Relaxed structures: P63/mmc PtSn(10-10) on F-43m ZnS(100)

4 cells of PtSn(10-10) on 6 of ZnS(100), with [0001] along [001]; the film is strained by −1.8% and −2.4% in the plane and +2.6% along its normal. The learned potential PET-MAD placed the film on the substrate, for up to three pairs of terminations. DFT then relaxed up to 6 Å on each side of the interface, with the rest of the substrate held and the rest of the film rigid, and the same atoms of each slab alone.

The strained slab of P63/mmc PtSn(10-10) alone (32 Pt and 32 Sn atoms), relaxed in r2SCAN+rVV10:
64
Lattice="3.7975 3.7975 0 -11.3925 11.3925 0 0 0 26.88" pbc="T T F"
Sn -1.423 1.436 6.772
Sn -4.271 4.284 6.772
Sn -7.119 7.132 6.772
Sn -9.968 9.981 6.772
Pt 0.96 0.971 8.022
Pt 2.843 2.854 8.024
Pt -1.889 3.819 8.022
Pt -0.005 5.702 8.024
Pt -4.737 6.667 8.022
Pt -2.853 8.55 8.024
Pt -7.585 9.515 8.022
Pt -5.702 11.399 8.024
Sn 0.477 3.336 9.216
Sn -2.371 6.184 9.216
Sn -5.22 9.032 9.216
Sn -8.068 11.88 9.216
Sn 0.003 0.015 10.348
Sn -2.845 2.863 10.348
Sn -5.693 5.711 10.348
Sn -8.541 8.559 10.348
Pt -0.47 2.39 11.597
Pt 1.425 4.285 11.596
Pt -3.318 5.238 11.597
Pt -1.423 7.133 11.596
Pt -6.166 8.086 11.597
Pt -4.271 9.981 11.596
Pt -9.014 10.934 11.597
Pt -7.119 12.829 11.596
Sn 1.902 1.914 12.872
Sn -0.946 4.762 12.872
Sn -3.794 7.61 12.872
Sn -6.642 10.458 12.872
Sn -1.421 1.439 13.999
Sn -4.269 4.288 13.999
Sn -7.117 7.136 13.999
Sn -9.966 9.984 13.999
Pt 0.951 0.964 15.253
Pt 2.851 2.862 15.252
Pt -1.897 3.812 15.253
Pt 0.003 5.71 15.252
Pt -4.746 6.66 15.253
Pt -2.846 8.559 15.252
Pt -7.594 9.508 15.253
Pt -5.694 11.407 15.252
Sn 0.48 3.337 16.513
Sn -2.368 6.185 16.513
Sn -5.216 9.033 16.513
Sn -8.064 11.881 16.513
Sn -0.001 0.013 17.634
Sn -2.849 2.862 17.634
Sn -5.697 5.71 17.634
Sn -8.545 8.558 17.634
Pt -0.489 2.375 18.852
Pt 1.438 4.301 18.861
Pt -3.337 5.223 18.852
Pt -1.41 7.149 18.861
Pt -6.185 8.071 18.852
Pt -4.258 9.997 18.861
Pt -9.034 10.919 18.852
Pt -7.106 12.845 18.861
Sn 1.898 1.91 20.036
Sn -0.95 4.759 20.036
Sn -3.798 7.607 20.036
Sn -6.647 10.455 20.036

The interface (32 Pt, 42 S, 32 Sn and 42 Zn atoms), relaxed in r2SCAN+rVV10:
148
Lattice="3.7975 3.7975 0 -11.3925 11.3925 0 0 0 48" pbc="T T F"
S -0.004 1.899 7.411
S -3.802 5.696 7.411
S -7.599 9.494 7.411
Zn -0.004 0.452 9.02
Zn -0.002 3.349 9.018
Zn -3.801 4.25 9.02
Zn -3.8 7.146 9.018
Zn -7.599 8.047 9.02
Zn -7.597 10.944 9.018
S -1.901 3.8 10.282
S 1.893 3.801 10.283
S -5.699 7.598 10.282
S -1.905 7.598 10.283
S -9.496 11.395 10.282
S -5.702 11.396 10.283
Zn -1.876 5.699 11.636
Zn 1.87 5.699 11.638
Zn -5.673 9.497 11.636
Zn -1.927 9.497 11.638
Zn -9.471 13.294 11.636
Zn -5.725 13.294 11.638
S -0.003 1.899 12.964
S -3.8 5.696 12.964
S -0.003 5.697 12.992
S -7.598 9.494 12.964
S -3.8 9.494 12.992
S -7.598 13.292 12.992
Zn 0 0 14.319
Zn -3.797 3.797 14.319
Zn 0 3.797 14.319
Zn -7.595 7.595 14.319
Zn -3.797 7.595 14.319
Zn -7.595 11.393 14.319
S -1.899 3.798 15.661
S 1.899 3.797 15.661
S -5.696 7.595 15.661
S -1.899 7.595 15.661
S -9.494 11.393 15.661
S -5.696 11.393 15.661
Zn -1.899 1.899 17.004
Zn 1.899 1.899 17.004
Zn -5.696 5.696 17.004
Zn -1.899 5.696 17.004
Zn -9.494 9.494 17.004
Zn -5.696 9.494 17.004
S 0 1.899 18.347
S -3.797 5.696 18.347
S 0 5.696 18.347
S -7.595 9.494 18.347
S -3.797 9.494 18.347
S -7.595 13.291 18.347
Zn 0 0 19.689
Zn -3.797 3.797 19.689
Zn 0 3.797 19.689
Zn -7.595 7.595 19.689
Zn -3.797 7.595 19.689
Zn -7.595 11.393 19.689
S -1.903 3.769 20.978
S 1.886 3.777 21.007
S -1.893 7.592 21.009
S -5.69 7.681 21.03
S -9.492 11.32 21.049
S -5.698 11.39 21.098
Zn 1.856 1.855 22.313
Zn -1.873 5.65 22.293
Zn 1.832 5.688 22.319
Zn -5.637 5.752 22.266
Zn -5.691 9.516 22.506
Zn -5.688 13.264 22.501
S -0.074 1.897 23.622
S -3.754 5.641 23.624
S -0.037 5.672 23.679
S -3.645 9.52 23.68
S -7.711 13.32 23.719
S -7.585 9.454 23.949
Zn -3.316 7.537 24.875
Zn -0.087 3.747 24.987
Zn 3.426 3.883 25.025
Zn -0.207 7.597 25.016
Zn -7.879 11.45 25.145
Zn -7.259 7.479 25.271
S -2.038 3.625 26.294
S -5.112 7.608 26.296
S -9.912 11.457 26.388
Sn 1.424 3.989 27.203
Sn -1.59 7.021 27.302
Sn -4.417 9.886 27.384
Sn -7.001 12.652 27.356
Pt -1.078 4.579 28.392
Pt -9.561 12.947 28.385
Pt 0.903 6.389 28.451
Pt -3.961 7.343 28.577
Pt -2.045 9.279 28.659
Pt -6.753 10.244 28.742
Pt -7.772 14.985 28.68
Pt -4.843 12.15 28.794
Sn -0.536 2.218 29.768
Sn -3.408 4.97 29.787
Sn -6.26 7.853 29.887
Sn -9.177 10.714 29.88
Sn -0.102 5.463 30.793
Sn -2.997 8.241 30.929
Sn -8.739 13.96 30.89
Sn -5.819 11.156 31.073
Pt 0.341 3.106 32.182
Pt 2.242 4.987 32.159
Pt -2.461 5.901 32.195
Pt -0.598 7.816 32.152
Pt -5.341 8.767 32.245
Pt -3.434 10.644 32.212
Pt -8.207 11.631 32.224
Pt -6.333 13.541 32.227
Sn -2.028 3.55 33.479
Sn -4.876 6.398 33.479
Sn -7.724 9.246 33.479
Sn -10.572 12.094 33.479
Sn 1.294 4.025 34.606
Sn -1.554 6.873 34.606
Sn -4.402 9.721 34.606
Sn -7.25 12.569 34.606
Pt -1.08 4.498 35.859
Pt 0.818 6.397 35.86
Pt -3.928 7.346 35.859
Pt -2.03 9.245 35.86
Pt -6.776 10.194 35.859
Pt -4.878 12.093 35.86
Pt -9.624 13.043 35.859
Pt -7.727 14.941 35.86
Sn -0.602 2.125 37.121
Sn -3.45 4.973 37.121
Sn -6.298 7.821 37.121
Sn -9.147 10.669 37.121
Sn -0.134 5.447 38.242
Sn -2.982 8.295 38.242
Sn -5.83 11.143 38.242
Sn -8.678 13.991 38.242
Pt 0.356 3.088 39.468
Pt 2.226 4.96 39.459
Pt -2.492 5.936 39.468
Pt -0.622 7.808 39.459
Pt -5.34 8.784 39.468
Pt -3.47 10.656 39.459
Pt -8.188 11.633 39.468
Pt -6.318 13.504 39.459
Sn -2.033 3.546 40.644
Sn -4.881 6.394 40.644
Sn -7.729 9.242 40.644
Sn -10.577 12.091 40.644
